Relaxed structures from a DFT study of atomic F adsorbed on Si(111), with one Cl on each top Si atom

They can include metastable forms and reference structures, such as a clean host or a free molecule. Learned potentials proposed many of the starting structures, and made any amorphous part.

A slab (Cl9FH9Si54, net moment 1 μB), relaxed in r2SCAN+rVV10 with the first 27 atoms held:
73
Lattice="11.531 0 0 -5.7655 9.9862 0 0 0 28" pbc="T T F"
H 1.921 1.11 5
H 5.765 1.11 5
H 9.609 1.11 5
H 0 4.439 5
H 3.843 4.439 5
H 7.687 4.439 5
H -1.922 7.767 5
H 1.921 7.767 5
H 5.765 7.767 5
Si 1.922 1.11 6.495
Si 5.766 1.11 6.495
Si 9.609 1.11 6.495
Si 0 4.438 6.495
Si 3.844 4.438 6.495
Si 7.687 4.438 6.495
Si -1.922 7.767 6.495
Si 1.922 7.767 6.495
Si 5.766 7.767 6.495
Si 0 0 7.28
Si 3.844 0 7.28
Si 7.687 0 7.28
Si -1.922 3.329 7.28
Si 1.922 3.329 7.28
Si 5.766 3.329 7.28
Si -3.844 6.657 7.28
Si 0 6.657 7.28
Si 3.844 6.657 7.28
Si 3.846 0.021 9.644
Si 11.522 0.001 9.629
Si 1.917 3.325 9.644
Si 5.756 3.318 9.628
Si 9.606 3.32 9.629
Si 0.019 6.648 9.644
Si -3.827 6.667 9.59
Si 3.83 6.654 9.628
Si 1.915 9.982 9.627
Si 5.779 5.555 10.326
Si -0.004 2.216 10.437
Si 7.68 2.212 10.415
Si -1.927 5.548 10.379
Si -3.845 8.872 10.379
Si -0.003 8.873 10.424
Si 3.835 8.872 10.415
Si 3.833 2.242 10.484
Si 1.937 5.525 10.483
Si 5.841 5.59 12.626
Si -1.964 5.545 12.714
Si -3.865 8.842 12.713
Si -0.01 2.214 12.802
Si 7.669 2.201 12.769
Si -0.018 8.864 12.782
Si 3.821 8.869 12.769
Si 3.826 2.217 12.872
Si 1.913 5.532 12.872
Si 1.887 1.031 13.546
Si 9.591 1.098 13.548
Si -0.085 4.448 13.545
Si 7.659 4.426 13.503
Si -1.95 7.75 13.521
Si 5.743 7.747 13.503
Si 5.757 1.092 13.576
Si 1.905 7.766 13.575
Si 3.478 4.226 14.066
F 4.754 4.965 14.734
Cl 1.765 0.679 15.573
Cl 5.759 1.107 15.638
Cl 9.561 1.08 15.609
Cl 7.62 4.444 15.559
Cl -0.448 4.517 15.573
Cl 5.739 7.704 15.559
Cl -1.945 7.752 15.58
Cl 1.919 7.757 15.638
Cl 2.627 3.734 15.865
